Relaxed structures: BaSc2S2Se2

In BaSc2S2Se2, a fraction x of the Ba atoms was replaced by Sr. Every composition used one cell of 14 atoms with 2 of these sites, and the atoms and the lattice relaxed.

BaSc2S2Se2 (Cccm), relaxed in vdW-DF3-opt1 (Quantum ESPRESSO):
{"group": "Cccm", "cell": {"a": 6.754, "b": 11.069, "c": 10.853}, "sites": [["Ba", "4a", 0, 0, 0.25], ["S", "8l", 0.2106, 0.0905, 0.5], ["Sc", "8l", 0.0057, 0.2737, 0.5], ["Se", "8k", 0.25, 0.25, 0.1747]]}

BaSrSc4S4Se4 (C222), unstable to distortion according to a learned potential, relaxed in PBEsol (our DFT code):
{"group": "C222", "cell": {"a": 6.76, "b": 10.947, "c": 10.466}, "sites": [["Ba", "2a", 0, 0, 0], ["S", "8l", 0.2078, 0.0877, 0.2546], ["Sc", "8l", 0.0106, 0.2747, 0.2772], ["Se", "4k", 0.25, 0.25, 0.5423], ["Se", "4k", 0.25, 0.25, 0.8998], ["Sr", "2d", 0, 0, 0.5]]}

BaSrSc4S4Se4 (C222), unstable to distortion according to a learned potential, relaxed in vdW-DF3-opt1 (Quantum ESPRESSO):
{"group": "C222", "cell": {"a": 6.762, "b": 10.818, "c": 10.596}, "sites": [["Ba", "2a", 0, 0, 0], ["S", "8l", 0.2099, 0.0858, 0.256], ["Sc", "8l", 0.0081, 0.2749, 0.2704], ["Se", "4k", 0.25, 0.25, 0.5508], ["Se", "4k", 0.25, 0.25, 0.9069], ["Sr", "2d", 0, 0, 0.5]]}

SrSc2S2Se2 (Cccm), unstable to distortion according to a learned potential, relaxed in PBEsol (our DFT code):
{"group": "Cccm", "cell": {"a": 6.764, "b": 10.624, "c": 10.324}, "sites": [["S", "8l", 0.2075, 0.0837, 0.5], ["Sc", "8l", 0.007, 0.2762, 0.5], ["Se", "8k", 0.25, 0.25, 0.1823], ["Sr", "4a", 0, 0, 0.25]]}

SrSc2S2Se2 (Cccm), unstable to distortion according to a learned potential, relaxed in vdW-DF3-opt1 (Quantum ESPRESSO):
{"group": "Cccm", "cell": {"a": 6.766, "b": 10.536, "c": 10.387}, "sites": [["S", "8l", 0.2093, 0.0819, 0.5], ["Sc", "8l", 0.0064, 0.2764, 0.5], ["Se", "8k", 0.25, 0.25, 0.1822], ["Sr", "4a", 0, 0, 0.25]]}
